Relaxed point defects in WMo3Se8 (P-6m2)

Each is one defect in a periodic cell, named by the atoms that it adds and removes. Nearby atoms may have rearranged, and its site needn't be the most stable one. Unless it was free, the lattice is the bulk crystal's, which may come from another functional.

As in place of one Se atom (AsMo57Se151W19, charge -1), relaxed in r2SCAN+rVV10:
228
Lattice="11.564 8.5841 0 -1.652 14.3068 0 4.956 -2.8614 26.2155" pbc="T T T"
W 1.651 2.861 0.002
W -0.001 5.723 0.002
W 3.303 5.723 0.002
W 6.607 5.723 0.002
W 1.651 8.584 0.002
W 4.955 8.584 0.002
W 8.259 8.584 0.002
W 11.563 8.584 0.002
W -0.001 11.445 0.002
W 3.303 11.446 0.002
W 6.607 11.446 0.002
W 9.911 11.445 0.002
W 1.651 14.307 0.002
W 4.955 14.307 0.002
W 8.259 14.307 0.002
W 3.303 17.168 0.002
W 6.607 17.168 0.002
W 9.911 17.168 0.002
W 8.259 20.029 0.002
Se 1.65 4.768 1.665
Se 4.954 4.768 1.665
Se -0.002 7.629 1.665
Se 3.302 7.629 1.665
Se 6.606 7.63 1.665
Se 9.91 7.63 1.665
Se 1.65 10.491 1.665
Se 4.955 10.491 1.665
Se 8.259 10.491 1.665
Se 11.562 10.491 1.665
Se -0.002 13.352 1.665
Se 3.302 13.352 1.665
Se 6.606 13.352 1.665
Se 9.91 13.352 1.665
Se 1.65 16.213 1.665
Se 4.954 16.214 1.665
Se 8.258 16.213 1.665
Se 6.606 19.075 1.665
Se 9.91 19.075 1.665
Se 1.653 2.862 4.91
Se 4.957 2.863 4.908
Se 3.306 5.724 4.908
Se 6.61 5.724 4.908
Se 1.654 8.586 4.908
Se 4.959 8.586 4.908
Se 8.263 8.586 4.909
Se 11.567 8.587 4.91
Se 0.002 11.448 4.909
Se 3.306 11.447 4.908
Se 6.611 11.447 4.908
Se 9.916 11.446 4.91
Se 1.653 14.309 4.909
Se 4.958 14.308 4.908
Se 8.263 14.307 4.909
Se 11.566 14.308 4.909
Se 6.61 17.17 4.908
Se 9.914 17.17 4.908
Se 8.263 20.032 4.909
Mo 3.305 1.909 6.568
Mo 1.654 4.769 6.568
Mo 4.958 4.77 6.567
Mo 8.262 4.77 6.567
Mo 3.306 7.631 6.567
Mo 6.61 7.631 6.567
Mo 9.915 7.632 6.568
Mo 1.654 10.493 6.567
Mo 4.958 10.493 6.567
Mo 8.263 10.493 6.568
Mo 11.566 10.493 6.572
Mo 0.001 13.354 6.568
Mo 3.306 13.354 6.567
Mo 6.61 13.354 6.567
Mo 9.914 13.353 6.568
Mo 4.958 16.215 6.567
Mo 8.262 16.215 6.567
Mo 11.566 16.216 6.567
Mo 9.914 19.077 6.568
Se 1.654 2.863 8.233
Se 4.958 2.863 8.229
Se 3.306 5.724 8.229
Se 6.61 5.725 8.229
Se 9.915 5.725 8.229
Se 1.654 8.586 8.229
Se 4.959 8.585 8.228
Se 8.262 8.586 8.229
Se 11.567 8.587 8.233
Se 3.307 11.447 8.228
Se 6.611 11.447 8.229
Se 9.915 11.446 8.234
Se 1.655 14.308 8.229
Se 4.958 14.308 8.228
Se 8.263 14.308 8.229
Se 11.566 14.309 8.229
Se 6.61 17.17 8.228
Se 9.914 17.17 8.229
Se 11.566 20.031 8.229
Se 3.288 1.905 11.448
Se 1.643 4.753 11.448
Se 4.95 4.763 11.446
Se 8.262 4.77 11.443
Se 3.301 7.625 11.443
Se 6.608 7.627 11.443
Se 9.921 7.644 11.447
Se 13.21 7.645 11.448
Se 1.653 10.496 11.443
Se 4.963 10.488 11.443
Se 8.28 10.489 11.448
As 11.565 10.49 11.41
Se 6.617 13.347 11.447
Se 9.923 13.337 11.448
Se 3.309 13.35 11.443
Se 4.955 16.21 11.443
Se 8.265 16.211 11.443
Se 11.564 16.216 11.443
Se 9.913 19.082 11.446
Mo 3.312 -0.004 13.104
Mo 4.956 2.857 13.105
Mo 3.302 5.721 13.105
Mo 6.606 5.72 13.101
Mo 9.912 5.725 13.104
Mo 1.653 8.587 13.101
Mo 4.956 8.58 13.101
Mo 8.257 8.58 13.104
Mo 11.566 8.592 13.115
Mo 3.309 11.443 13.102
Mo 6.613 11.441 13.105
Mo 9.923 11.439 13.116
Mo 13.209 11.439 13.115
Mo 4.961 14.303 13.102
Mo 8.266 14.306 13.105
Mo 11.566 14.314 13.104
Mo 6.61 17.167 13.1
Mo 9.914 17.172 13.102
Mo 11.568 20.032 13.105
Se 3.309 1.898 14.767
Se 6.611 1.904 14.76
Se 4.954 4.764 14.761
Se 8.259 4.767 14.759
Se 3.302 7.629 14.76
Se 6.605 7.625 14.762
Se 9.905 7.629 14.766
Se 13.226 7.63 14.767
Se 1.656 10.493 14.761
Se 4.959 10.487 14.761
Se 8.259 10.481 14.767
Se 11.566 10.489 14.774
Se 3.311 13.349 14.762
Se 6.614 13.349 14.762
Se 9.919 13.359 14.767
Se 13.212 13.358 14.766
Se 8.262 16.216 14.76
Se 11.565 16.219 14.762
Se 9.913 19.079 14.761
Se 3.307 0.001 17.993
Se 4.959 2.863 17.993
Se 8.263 2.863 17.993
Se 3.306 5.724 17.993
Se 6.61 5.724 17.993
Se 9.915 5.725 17.993
Se 13.219 5.724 17.993
Se 4.958 8.585 17.993
Se 8.262 8.586 17.993
Se 11.567 8.585 17.993
Se 3.306 11.447 17.993
Se 6.61 11.447 17.993
Se 9.915 11.447 17.993
Se 13.219 11.447 17.993
Se 4.959 14.308 17.993
Se 8.263 14.308 17.993
Se 11.567 14.308 17.993
Se 9.915 17.17 17.993
Se 13.219 17.169 17.993
Mo 4.958 -0.953 19.655
Mo 3.306 1.908 19.654
Mo 6.61 1.908 19.654
Mo 4.958 4.77 19.654
Mo 8.262 4.77 19.654
Mo 11.566 4.77 19.654
Mo 3.306 7.631 19.655
Mo 6.61 7.631 19.655
Mo 9.914 7.631 19.654
Mo 13.218 7.631 19.655
Mo 4.958 10.492 19.655
Mo 8.262 10.493 19.655
Mo 11.566 10.493 19.654
Mo 6.61 13.354 19.655
Mo 9.914 13.354 19.654
Mo 13.218 13.354 19.654
Mo 8.262 16.215 19.654
Mo 11.566 16.215 19.655
Mo 13.218 19.076 19.655
Se 6.611 0.002 21.314
Se 4.959 2.863 21.314
Se 8.263 2.863 21.314
Se 3.307 5.724 21.314
Se 6.611 5.724 21.314
Se 9.915 5.724 21.314
Se 13.219 5.724 21.314
Se 4.959 8.585 21.314
Se 8.263 8.585 21.314
Se 11.567 8.586 21.314
Se 14.871 8.586 21.314
Se 3.306 11.447 21.314
Se 6.61 11.447 21.314
Se 9.915 11.447 21.314
Se 13.219 11.447 21.314
Se 8.263 14.308 21.314
Se 11.566 14.308 21.314
Se 9.915 17.17 21.314
Se 13.218 17.169 21.314
Se 4.954 -0.955 24.555
Se 6.607 1.907 24.555
Se 9.91 1.907 24.555
Se 4.954 4.768 24.555
Se 8.259 4.768 24.555
Se 11.562 4.768 24.555
Se 6.606 7.629 24.555
Se 9.91 7.63 24.555
Se 13.215 7.629 24.555
Se 4.954 10.491 24.555
Se 8.258 10.491 24.555
Se 11.562 10.491 24.555
Se 14.866 10.491 24.555
Se 6.606 13.352 24.554
Se 9.91 13.352 24.555
Se 13.214 13.353 24.555
Se 11.562 16.214 24.555
Se 14.866 16.214 24.555
Se 13.214 19.075 24.555

As in place of one Se atom (AsMo57Se151W19, atomic moments summing to 0.9 μB), relaxed in r2SCAN+rVV10:
228
Lattice="11.564 8.5841 0 -1.652 14.3068 0 4.956 -2.8614 26.2155" pbc="T T T"
W 1.651 2.861 0.005
W -0.001 5.723 0.005
W 3.303 5.723 0.005
W 6.607 5.723 0.005
W 1.651 8.584 0.005
W 4.955 8.585 0.005
W 8.259 8.584 0.005
W 11.563 8.584 0.005
W -0.001 11.446 0.005
W 3.303 11.446 0.005
W 6.607 11.446 0.005
W 9.911 11.446 0.005
W 1.651 14.307 0.005
W 4.955 14.307 0.005
W 8.259 14.307 0.005
W 3.303 17.168 0.005
W 6.607 17.168 0.005
W 9.911 17.168 0.005
W 8.259 20.03 0.005
Se 1.65 4.768 1.667
Se 4.954 4.768 1.668
Se -0.002 7.629 1.668
Se 3.303 7.63 1.668
Se 6.606 7.63 1.668
Se 9.91 7.63 1.668
Se 1.65 10.491 1.668
Se 4.955 10.491 1.668
Se 8.259 10.491 1.668
Se 11.562 10.491 1.667
Se -0.002 13.353 1.667
Se 3.302 13.353 1.668
Se 6.606 13.352 1.667
Se 9.91 13.352 1.667
Se 1.65 16.213 1.667
Se 4.954 16.214 1.668
Se 8.258 16.213 1.668
Se 6.606 19.075 1.668
Se 9.91 19.075 1.668
Se 1.653 2.862 4.933
Se 4.955 2.862 4.931
Se 3.305 5.722 4.931
Se 6.609 5.724 4.93
Se 1.653 8.584 4.929
Se 4.958 8.584 4.93
Se 8.263 8.586 4.932
Se 11.566 8.586 4.933
Se 0.001 11.448 4.93
Se 3.306 11.446 4.929
Se 6.611 11.446 4.931
Se 9.915 11.446 4.932
Se 1.652 14.309 4.932
Se 4.957 14.307 4.929
Se 8.262 14.306 4.93
Se 11.566 14.306 4.931
Se 6.609 17.169 4.929
Se 9.913 17.169 4.929
Se 8.262 20.032 4.93
Mo 3.303 1.908 6.594
Mo 1.653 4.767 6.594
Mo 4.957 4.769 6.591
Mo 8.262 4.769 6.59
Mo 3.305 7.63 6.59
Mo 6.609 7.63 6.591
Mo 9.914 7.631 6.594
Mo 1.653 10.492 6.589
Mo 4.957 10.492 6.59
Mo 8.263 10.493 6.594
Mo 11.565 10.492 6.595
Mo 0 13.354 6.593
Mo 3.305 13.353 6.59
Mo 6.609 13.353 6.59
Mo 9.913 13.352 6.593
Mo 4.957 16.214 6.59
Mo 8.261 16.214 6.589
Mo 11.565 16.214 6.589
Mo 9.913 19.076 6.59
Se 6.611 5.723 8.25
Se 9.914 5.722 8.25
Se 1.653 8.585 8.248
Se 4.957 8.585 8.249
Se 3.305 11.445 8.248
Se 6.609 11.447 8.25
Se 4.957 14.308 8.249
Se 8.261 14.308 8.25
Se 6.61 17.169 8.248
Se 9.913 17.169 8.248
Se 11.565 20.029 8.25
Se 1.65 2.86 8.256
Se 4.958 2.862 8.25
Se 3.306 5.724 8.25
Se 8.261 8.585 8.251
Se 11.566 8.588 8.256
Se 9.916 11.445 8.256
Se 1.654 14.307 8.251
Se 11.565 14.309 8.25
Se 3.305 1.907 11.44
Se 1.653 4.766 11.44
Se 4.958 4.767 11.441
Se 8.268 4.772 11.439
Se 3.308 7.633 11.439
Se 6.61 7.628 11.438
Se 9.923 7.641 11.441
Se 13.224 7.641 11.44
Se 1.662 10.499 11.438
Se 4.968 10.492 11.439
Se 8.279 10.492 11.44
As 11.573 10.494 11.422
Se 3.322 13.352 11.437
Se 6.626 13.353 11.441
Se 9.929 13.35 11.44
Se 4.967 16.214 11.44
Se 8.273 16.218 11.439
Se 11.572 16.226 11.437
Se 9.921 19.086 11.441
Mo 3.323 -0.003 13.092
Mo 4.966 2.859 13.097
Mo 3.309 5.726 13.097
Mo 6.612 5.722 13.095
Mo 9.918 5.727 13.098
Mo 1.661 8.591 13.096
Mo 4.963 8.585 13.096
Mo 8.261 8.582 13.092
Mo 11.574 8.593 13.099
Mo 3.317 11.447 13.096
Mo 6.619 11.444 13.097
Mo 9.927 11.445 13.099
Mo 13.22 11.444 13.098
Mo 4.971 14.306 13.096
Mo 8.274 14.312 13.098
Mo 11.573 14.321 13.093
Mo 6.619 17.171 13.096
Mo 9.922 17.177 13.097
Mo 11.577 20.035 13.098
Se 3.316 1.901 14.754
Se 6.62 1.907 14.754
Se 4.96 4.767 14.754
Se 8.266 4.771 14.755
Se 3.31 7.633 14.755
Se 6.613 7.629 14.754
Se 9.912 7.634 14.755
Se 13.235 7.635 14.755
Se 1.664 10.497 14.756
Se 4.967 10.491 14.755
Se 8.267 10.485 14.755
Se 11.574 10.494 14.757
Se 3.319 13.353 14.755
Se 6.623 13.353 14.755
Se 9.928 13.363 14.755
Se 13.218 13.361 14.754
Se 8.271 16.22 14.756
Se 11.573 16.224 14.756
Se 9.921 19.085 14.756
Se 3.307 0.001 17.993
Se 4.959 2.862 17.992
Se 8.263 2.862 17.992
Se 3.306 5.723 17.993
Se 6.61 5.724 17.992
Se 9.915 5.724 17.992
Se 13.219 5.724 17.993
Se 4.958 8.585 17.993
Se 8.263 8.586 17.993
Se 11.567 8.585 17.993
Se 3.307 11.446 17.993
Se 6.611 11.446 17.993
Se 9.915 11.446 17.992
Se 13.219 11.446 17.992
Se 4.959 14.308 17.993
Se 8.263 14.308 17.992
Se 11.567 14.308 17.993
Se 9.915 17.17 17.993
Se 13.219 17.169 17.993
Mo 4.958 -0.953 19.653
Mo 3.306 1.908 19.653
Mo 6.61 1.908 19.653
Mo 4.958 4.769 19.652
Mo 8.262 4.769 19.652
Mo 11.566 4.769 19.653
Mo 3.306 7.63 19.653
Mo 6.61 7.631 19.653
Mo 9.914 7.631 19.653
Mo 13.218 7.631 19.653
Mo 4.958 10.492 19.653
Mo 8.262 10.492 19.653
Mo 11.566 10.492 19.652
Mo 6.61 13.353 19.653
Mo 9.914 13.353 19.653
Mo 13.218 13.353 19.653
Mo 8.262 16.215 19.653
Mo 11.566 16.214 19.653
Mo 13.218 19.076 19.653
Se 6.611 0.001 21.313
Se 4.959 2.862 21.313
Se 8.263 2.863 21.313
Se 3.307 5.723 21.313
Se 6.611 5.724 21.312
Se 9.915 5.724 21.313
Se 13.219 5.724 21.313
Se 4.959 8.585 21.313
Se 8.263 8.585 21.313
Se 11.567 8.585 21.313
Se 14.871 8.585 21.313
Se 3.306 11.446 21.313
Se 6.61 11.447 21.313
Se 9.915 11.446 21.313
Se 13.219 11.446 21.313
Se 8.263 14.308 21.313
Se 11.566 14.308 21.313
Se 9.914 17.17 21.313
Se 13.219 17.169 21.313
Se 4.954 -0.954 24.558
Se 6.607 1.907 24.558
Se 9.91 1.907 24.558
Se 4.954 4.768 24.558
Se 8.259 4.769 24.558
Se 11.562 4.768 24.558
Se 6.606 7.629 24.558
Se 9.91 7.63 24.558
Se 13.214 7.63 24.558
Se 4.954 10.491 24.558
Se 8.258 10.491 24.558
Se 11.562 10.491 24.558
Se 14.866 10.491 24.558
Se 6.606 13.352 24.558
Se 9.91 13.353 24.558
Se 13.214 13.353 24.558
Se 11.562 16.214 24.558
Se 14.866 16.214 24.558
Se 13.214 19.075 24.558

Ta in place of one W atom (Mo57Se152TaW18, charge -1), relaxed in r2SCAN+rVV10:
228
Lattice="11.564 8.5841 0 -1.652 14.3068 0 4.956 -2.8614 26.2155" pbc="T T T"
W 1.653 2.861 0
W -0.005 5.713 0
W 3.299 5.712 0
W 6.599 5.705 0
W 1.651 8.566 0
W 4.947 8.566 0
W 8.238 8.566 0
W 0.006 11.416 0
W 3.303 11.427 0
W 6.605 11.43 0
W 9.901 11.447 0
W 1.664 14.289 0
W 4.957 14.287 0
W 8.256 14.298 0
W 6.598 17.15 0
W 3.299 17.151 0
W 9.906 17.154 0
W 8.244 20 0
Ta 9.909 22.875 0
Se 1.649 4.761 1.663
Se 4.949 4.751 1.661
Se -0.006 7.617 1.662
Se 3.299 7.614 1.664
Se 6.594 7.612 1.663
Se 9.876 7.597 1.679
Se 1.653 10.469 1.664
Se 4.954 10.475 1.661
Se 8.256 10.476 1.659
Se 11.559 10.51 1.679
Se 0.025 13.319 1.68
Se 3.308 13.334 1.663
Se 6.608 13.337 1.662
Se 9.905 13.347 1.663
Se 1.646 16.198 1.659
Se 4.949 16.194 1.662
Se 8.253 16.202 1.662
Se 6.596 19.053 1.663
Se 9.906 19.061 1.659
Se 1.654 2.862 4.896
Se 4.958 2.861 4.897
Se 3.306 5.723 4.897
Se 6.61 5.723 4.897
Se 1.653 8.584 4.898
Se 4.958 8.584 4.898
Se 8.262 8.585 4.897
Se 11.566 8.584 4.894
Se 0.001 11.445 4.897
Se 3.305 11.445 4.897
Se 6.609 11.446 4.897
Se 9.913 11.446 4.897
Se 1.654 14.307 4.897
Se 4.958 14.307 4.898
Se 8.262 14.307 4.898
Se 11.566 14.307 4.897
Se 6.61 17.168 4.898
Se 9.913 17.168 4.897
Se 8.262 20.029 4.897
Mo 3.305 1.907 6.559
Mo 1.653 4.768 6.558
Mo 4.958 4.768 6.559
Mo 8.262 4.769 6.559
Mo 3.305 7.63 6.559
Mo 6.61 7.63 6.559
Mo 9.914 7.63 6.557
Mo 1.653 10.491 6.559
Mo 4.957 10.491 6.559
Mo 8.261 10.491 6.559
Mo 11.565 10.491 6.557
Mo 0.001 13.352 6.557
Mo 3.305 13.353 6.559
Mo 6.609 13.352 6.559
Mo 9.913 13.352 6.558
Mo 4.957 16.214 6.559
Mo 8.261 16.214 6.559
Mo 11.565 16.214 6.559
Mo 9.913 19.075 6.559
Se 1.653 2.862 8.217
Se 4.958 2.862 8.219
Se 3.306 5.723 8.218
Se 6.61 5.723 8.219
Se 9.914 5.724 8.218
Se 1.654 8.584 8.218
Se 4.958 8.584 8.218
Se 8.262 8.584 8.218
Se 11.566 8.584 8.216
Se 3.305 11.446 8.218
Se 6.61 11.445 8.218
Se 9.914 11.445 8.217
Se 1.653 14.307 8.218
Se 4.957 14.307 8.219
Se 8.262 14.307 8.218
Se 11.566 14.307 8.218
Se 6.61 17.169 8.219
Se 9.913 17.169 8.219
Se 11.566 20.03 8.218
Se 3.302 1.906 11.447
Se 1.65 4.768 11.447
Se 4.954 4.768 11.447
Se 8.258 4.768 11.447
Se 3.302 7.629 11.447
Se 6.606 7.629 11.447
Se 9.91 7.629 11.447
Se 13.214 7.629 11.447
Se 1.65 10.491 11.447
Se 4.954 10.491 11.447
Se 8.258 10.49 11.447
Se 11.562 10.491 11.447
Se 3.302 13.352 11.448
Se 6.606 13.352 11.448
Se 9.91 13.352 11.447
Se 4.954 16.213 11.447
Se 8.258 16.213 11.447
Se 11.562 16.213 11.447
Se 9.91 19.074 11.447
Mo 3.302 0 13.108
Mo 4.954 2.861 13.108
Mo 8.258 2.861 13.108
Mo 3.302 5.722 13.108
Mo 6.606 5.722 13.107
Mo 9.91 5.722 13.107
Mo 1.65 8.584 13.107
Mo 4.954 8.584 13.108
Mo 8.259 8.583 13.108
Mo 11.562 8.584 13.108
Mo 3.302 11.445 13.108
Mo 6.606 11.445 13.108
Mo 9.91 11.445 13.108
Mo 13.214 11.445 13.108
Mo 4.954 14.306 13.108
Mo 8.258 14.306 13.108
Mo 11.562 14.306 13.108
Mo 9.91 17.167 13.107
Mo 11.562 20.029 13.108
Se 3.302 1.907 14.768
Se 6.606 1.906 14.768
Se 4.954 4.768 14.768
Se 8.258 4.768 14.768
Se 3.302 7.629 14.768
Se 6.606 7.629 14.768
Se 9.91 7.629 14.768
Se 13.214 7.629 14.768
Se 1.65 10.491 14.768
Se 4.954 10.49 14.768
Se 8.258 10.49 14.768
Se 11.562 10.49 14.768
Se 3.302 13.352 14.769
Se 6.606 13.352 14.768
Se 9.91 13.352 14.768
Se 13.214 13.352 14.768
Se 8.258 16.213 14.768
Se 11.562 16.213 14.768
Se 9.91 19.074 14.768
Se 3.306 0 17.998
Se 4.958 2.861 17.997
Se 8.262 2.861 17.997
Se 3.306 5.723 17.997
Se 6.609 5.723 17.997
Se 9.914 5.723 17.997
Se 13.218 5.722 17.998
Se 4.957 8.585 17.998
Se 8.261 8.585 17.997
Se 11.566 8.584 17.997
Se 3.306 11.446 17.999
Se 6.609 11.445 17.998
Se 9.913 11.445 17.997
Se 13.218 11.445 17.997
Se 4.957 14.307 17.998
Se 8.262 14.307 17.997
Se 11.566 14.307 17.997
Se 9.914 17.169 17.997
Se 13.218 17.169 17.998
Mo 4.957 -0.954 19.658
Mo 3.305 1.907 19.657
Mo 6.61 1.907 19.657
Mo 4.957 4.768 19.656
Mo 8.261 4.768 19.656
Mo 11.565 4.768 19.656
Mo 3.305 7.629 19.657
Mo 6.609 7.63 19.657
Mo 9.913 7.63 19.656
Mo 13.217 7.63 19.657
Mo 4.957 10.491 19.659
Mo 8.261 10.491 19.657
Mo 11.565 10.491 19.656
Mo 6.609 13.353 19.656
Mo 9.913 13.352 19.656
Mo 13.217 13.352 19.657
Mo 8.262 16.214 19.656
Mo 11.565 16.214 19.657
Mo 13.217 19.075 19.658
Se 6.611 0 21.319
Se 4.958 2.861 21.318
Se 8.262 2.861 21.317
Se 3.306 5.722 21.319
Se 6.61 5.722 21.317
Se 9.914 5.723 21.317
Se 13.217 5.723 21.319
Se 4.957 8.583 21.319
Se 8.262 8.584 21.318
Se 11.566 8.584 21.318
Se 14.869 8.584 21.319
Se 3.306 11.445 21.321
Se 6.61 11.446 21.319
Se 9.914 11.445 21.318
Se 13.218 11.445 21.318
Se 8.262 14.307 21.318
Se 11.566 14.306 21.318
Se 9.914 17.168 21.318
Se 13.218 17.167 21.319
Se 4.951 -0.936 24.537
Se 4.981 10.458 24.536
Se 13.18 19.042 24.538
Se 6.605 1.9 24.553
Se 9.904 1.89 24.554
Se 4.95 4.756 24.554
Se 8.255 4.753 24.551
Se 11.55 4.751 24.552
Se 6.609 7.608 24.552
Se 9.909 7.613 24.554
Se 13.213 7.614 24.557
Se 8.264 10.473 24.553
Se 11.563 10.475 24.553
Se 14.861 10.485 24.552
Se 6.602 13.336 24.557
Se 9.905 13.333 24.554
Se 13.209 13.341 24.554
Se 11.552 16.191 24.553
Se 14.862 16.2 24.557

Ta in place of one W atom (Mo57Se152TaW18, atomic moments summing to 1 μB), relaxed in r2SCAN+rVV10:
228
Lattice="11.564 8.5841 0 -1.652 14.3068 0 4.956 -2.8614 26.2155" pbc="T T T"
W 1.655 2.887 0
W -0.002 5.738 0
W 3.304 5.732 0
W 6.597 5.721 0
W 1.655 8.583 0.001
W 4.949 8.585 0.001
W 8.238 8.582 0
Ta 11.56 8.585 0
W 0.016 11.432 0
W 3.312 11.442 0
W 6.613 11.446 0
W 9.907 11.472 0
W 1.674 14.299 0
W 4.966 14.305 0
W 8.259 14.32 0
W 3.297 17.165 0
W 6.6 17.164 0
W 9.91 17.176 0
W 8.243 20.015 0
Se 1.649 4.784 1.663
Se 4.947 4.764 1.662
Se -0.004 7.639 1.664
Se 3.3 7.631 1.667
Se 6.593 7.626 1.662
Se 9.874 7.61 1.676
Se 1.66 10.484 1.664
Se 4.96 10.49 1.663
Se 8.261 10.491 1.658
Se 11.56 10.529 1.675
Se 0.029 13.333 1.676
Se 3.316 13.347 1.663
Se 6.613 13.353 1.663
Se 9.908 13.369 1.663
Se 1.644 16.211 1.657
Se 4.949 16.209 1.663
Se 8.255 16.221 1.664
Se 6.593 19.066 1.662
Se 9.908 19.08 1.659
Se 1.654 2.863 4.896
Se 4.958 2.862 4.897
Se 3.306 5.724 4.897
Se 6.61 5.724 4.897
Se 1.653 8.585 4.898
Se 4.958 8.585 4.897
Se 8.262 8.585 4.897
Se 11.566 8.585 4.895
Se 0.001 11.446 4.897
Se 3.305 11.446 4.897
Se 6.609 11.446 4.897
Se 9.914 11.447 4.897
Se 1.653 14.308 4.896
Se 4.957 14.308 4.898
Se 8.261 14.307 4.898
Se 11.565 14.308 4.898
Se 6.61 17.169 4.898
Se 9.913 17.169 4.898
Se 8.262 20.03 4.897
Mo 3.304 1.907 6.557
Mo 1.652 4.768 6.557
Mo 4.956 4.768 6.557
Mo 8.26 4.768 6.557
Mo 3.304 7.63 6.558
Mo 6.608 7.63 6.557
Mo 9.912 7.63 6.556
Mo 1.651 10.491 6.558
Mo 4.956 10.491 6.557
Mo 8.26 10.491 6.557
Mo 11.564 10.491 6.556
Mo 0 13.352 6.556
Mo 3.303 13.352 6.557
Mo 6.608 13.352 6.558
Mo 9.912 13.352 6.558
Mo 4.956 16.213 6.558
Mo 8.26 16.213 6.558
Mo 11.564 16.214 6.558
Mo 9.912 19.075 6.558
Se 1.654 2.862 8.218
Se 4.958 2.862 8.219
Se 3.306 5.724 8.219
Se 6.61 5.724 8.219
Se 9.914 5.724 8.219
Se 1.653 8.585 8.219
Se 4.958 8.585 8.219
Se 8.262 8.585 8.218
Se 11.566 8.585 8.218
Se 3.305 11.447 8.219
Se 6.61 11.446 8.219
Se 9.914 11.446 8.218
Se 1.653 14.308 8.218
Se 4.957 14.308 8.219
Se 8.262 14.307 8.219
Se 11.566 14.308 8.219
Se 6.609 17.169 8.219
Se 9.913 17.169 8.219
Se 11.565 20.031 8.219
Se 3.302 1.907 11.447
Se 1.65 4.768 11.447
Se 4.954 4.768 11.447
Se 8.258 4.768 11.447
Se 3.302 7.629 11.447
Se 6.606 7.629 11.446
Se 9.91 7.629 11.446
Se 13.214 7.629 11.447
Se 1.65 10.491 11.447
Se 4.954 10.491 11.447
Se 8.258 10.491 11.447
Se 11.563 10.491 11.447
Se 3.302 13.352 11.447
Se 6.606 13.352 11.447
Se 9.91 13.352 11.447
Se 4.954 16.213 11.447
Se 8.258 16.213 11.447
Se 11.562 16.213 11.446
Se 9.91 19.074 11.446
Mo 3.304 0.001 13.108
Mo 4.956 2.862 13.108
Mo 8.26 2.862 13.108
Mo 3.304 5.723 13.108
Mo 6.608 5.723 13.107
Mo 9.912 5.724 13.107
Mo 1.652 8.585 13.108
Mo 4.956 8.585 13.108
Mo 8.26 8.585 13.108
Mo 11.564 8.585 13.108
Mo 3.304 11.446 13.108
Mo 6.608 11.446 13.108
Mo 9.912 11.446 13.108
Mo 13.216 11.446 13.108
Mo 4.956 14.307 13.108
Mo 8.26 14.308 13.108
Mo 11.564 14.308 13.108
Mo 9.912 17.169 13.107
Mo 11.564 20.03 13.108
Se 3.302 1.907 14.769
Se 6.606 1.906 14.769
Se 4.954 4.768 14.769
Se 8.259 4.768 14.768
Se 3.302 7.629 14.768
Se 6.606 7.629 14.768
Se 9.91 7.629 14.769
Se 13.214 7.629 14.769
Se 1.65 10.49 14.769
Se 4.954 10.49 14.769
Se 8.259 10.49 14.768
Se 11.562 10.49 14.769
Se 3.302 13.352 14.769
Se 6.606 13.352 14.769
Se 9.91 13.352 14.769
Se 13.214 13.352 14.769
Se 8.258 16.213 14.769
Se 11.562 16.213 14.769
Se 9.91 19.074 14.769
Se 3.306 0.001 17.997
Se 4.958 2.862 17.997
Se 8.262 2.862 17.997
Se 3.306 5.724 17.996
Se 6.61 5.724 17.996
Se 9.914 5.724 17.997
Se 13.218 5.724 17.997
Se 4.957 8.586 17.997
Se 8.261 8.586 17.997
Se 11.566 8.585 17.997
Se 3.306 11.446 17.998
Se 6.609 11.447 17.997
Se 9.913 11.446 17.997
Se 13.218 11.446 17.997
Se 4.958 14.307 17.997
Se 8.262 14.308 17.997
Se 11.566 14.308 17.997
Se 9.914 17.17 17.997
Se 13.218 17.169 17.997
Mo 4.956 -0.955 19.659
Mo 3.304 1.907 19.658
Mo 6.608 1.907 19.658
Mo 4.956 4.768 19.657
Mo 8.26 4.769 19.657
Mo 11.564 4.769 19.658
Mo 3.304 7.629 19.658
Mo 6.608 7.63 19.658
Mo 9.912 7.63 19.658
Mo 13.216 7.63 19.658
Mo 4.956 10.491 19.659
Mo 8.26 10.491 19.658
Mo 11.564 10.491 19.658
Mo 6.608 13.353 19.659
Mo 9.912 13.352 19.658
Mo 13.216 13.352 19.658
Mo 8.261 16.214 19.658
Mo 11.564 16.214 19.658
Mo 13.216 19.075 19.659
Se 6.61 0.001 21.319
Se 4.958 2.862 21.318
Se 8.262 2.863 21.318
Se 3.306 5.723 21.318
Se 6.609 5.724 21.317
Se 9.914 5.724 21.318
Se 13.218 5.724 21.319
Se 4.957 8.585 21.319
Se 8.261 8.585 21.318
Se 11.566 8.585 21.318
Se 14.87 8.585 21.319
Se 3.305 11.446 21.321
Se 6.609 11.447 21.319
Se 9.913 11.446 21.318
Se 13.218 11.446 21.318
Se 8.262 14.308 21.318
Se 11.566 14.307 21.318
Se 9.914 17.17 21.318
Se 13.218 17.168 21.319
Se 4.952 -0.916 24.541
Se 8.256 4.77 24.55
Se 4.985 10.472 24.54
Se 13.178 19.056 24.54
Se 6.606 1.923 24.553
Se 9.902 1.903 24.554
Se 4.952 4.778 24.552
Se 11.548 4.764 24.554
Se 6.616 7.622 24.552
Se 9.916 7.628 24.553
Se 13.217 7.63 24.558
Se 8.272 10.485 24.553
Se 11.569 10.491 24.552
Se 14.864 10.508 24.552
Se 6.6 13.349 24.559
Se 9.905 13.348 24.553
Se 13.211 13.36 24.552
Se 11.549 16.205 24.554
Se 14.864 16.219 24.557
